Relaxed surfaces of GeMoO5 (P4/n)

Miller indices refer to the conventional cell with roughly a = 6.3 Å, c = 4.2 Å. A slab's termination, or an adsorbate's site, needn't be the most stable one. Unless it was free, the lattice is the bulk crystal's, which may come from another functional.

A (001) slab (6 Ge, 6 Mo and 30 O atoms), relaxed in r2SCAN+rVV10:
42
Lattice="6.3439 0 0 0 6.3439 0 0 0 29.037" pbc="T T F"
O 1.586 1.586 7.217
Mo 1.586 1.586 8.875
O 3.407 1.152 9.245
O 6.109 2.02 9.245
O 2.02 3.407 9.245
O 1.152 6.109 9.245
Ge 4.758 1.586 10.234
Ge 1.586 4.758 10.234
O 5.163 0.198 11.227
O 4.353 2.974 11.227
O 0.198 4.353 11.227
O 2.974 5.163 11.227
O 1.586 1.586 11.464
Mo 4.758 4.758 11.676
Mo 1.586 1.586 13.159
O 4.758 4.758 13.376
O 3.4 1.175 13.511
O 6.116 1.997 13.511
O 1.997 3.4 13.511
O 1.175 6.116 13.511
Ge 4.758 1.586 14.518
Ge 1.586 4.758 14.518
O 5.168 0.228 15.526
O 4.347 2.944 15.526
O 0.228 4.347 15.526
O 2.944 5.168 15.526
O 1.586 1.586 15.66
Mo 4.758 4.758 15.878
Mo 1.586 1.586 17.361
O 4.758 4.758 17.573
O 3.37 1.181 17.81
O 6.146 1.991 17.81
O 1.991 3.37 17.81
O 1.181 6.146 17.81
Ge 4.758 1.586 18.803
Ge 1.586 4.758 18.803
O 5.192 0.235 19.792
O 4.324 2.937 19.792
O 0.235 4.324 19.792
O 2.937 5.192 19.792
Mo 4.758 4.758 20.162
O 4.758 4.758 21.82

A (001) slab (10 Ge, 10 Mo and 50 O atoms), relaxed in r2SCAN+rVV10 with the first 26 atoms held:
70
Lattice="6.3439 0 0 0 6.3439 0 0 0 37.402" pbc="T T F"
O 5.179 0.222 15.513
O 4.337 2.95 15.513
O 0.222 4.337 15.513
O 2.95 5.179 15.513
O 1.586 1.586 15.655
Mo 4.758 4.758 15.86
Mo 1.586 1.586 17.359
O 4.758 4.758 17.564
O 3.394 1.165 17.706
O 6.122 2.007 17.706
O 2.007 3.394 17.706
O 1.165 6.122 17.706
Ge 4.758 1.586 18.701
Ge 1.586 4.758 18.701
O 5.179 0.222 19.696
O 4.337 2.95 19.696
O 0.222 4.337 19.696
O 2.95 5.179 19.696
O 1.586 1.586 19.838
Mo 4.758 4.758 20.043
Mo 1.586 1.586 21.542
O 4.758 4.758 21.747
O 3.394 1.165 21.889
O 6.122 2.007 21.889
O 2.007 3.394 21.889
O 1.165 6.122 21.889
O 1.586 1.586 7.218
Mo 1.586 1.586 8.876
O 3.407 1.151 9.245
O 6.109 2.021 9.245
O 2.021 3.407 9.245
O 1.151 6.109 9.245
Ge 4.758 1.586 10.235
Ge 1.586 4.758 10.235
O 5.163 0.198 11.227
O 4.353 2.974 11.227
O 0.198 4.353 11.227
O 2.974 5.163 11.227
O 1.586 1.586 11.47
Mo 4.758 4.758 11.676
Mo 1.586 1.586 13.166
O 4.758 4.758 13.377
O 3.401 1.17 13.51
O 6.115 2.002 13.51
O 2.002 3.401 13.51
O 1.17 6.115 13.51
Ge 4.758 1.586 14.516
Ge 1.586 4.758 14.516
Ge 4.758 1.586 22.886
Ge 1.586 4.758 22.886
O 5.174 0.229 23.892
O 4.342 2.943 23.892
O 0.229 4.342 23.892
O 2.943 5.174 23.892
O 1.586 1.586 24.024
Mo 4.758 4.758 24.236
Mo 1.586 1.586 25.726
O 4.758 4.758 25.932
O 3.37 1.181 26.175
O 6.146 1.991 26.175
O 1.991 3.37 26.175
O 1.181 6.146 26.175
Ge 4.758 1.586 27.167
Ge 1.586 4.758 27.167
O 5.193 0.235 28.156
O 4.323 2.937 28.156
O 0.235 4.323 28.156
O 2.937 5.193 28.156
Mo 4.758 4.758 28.526
O 4.758 4.758 30.184
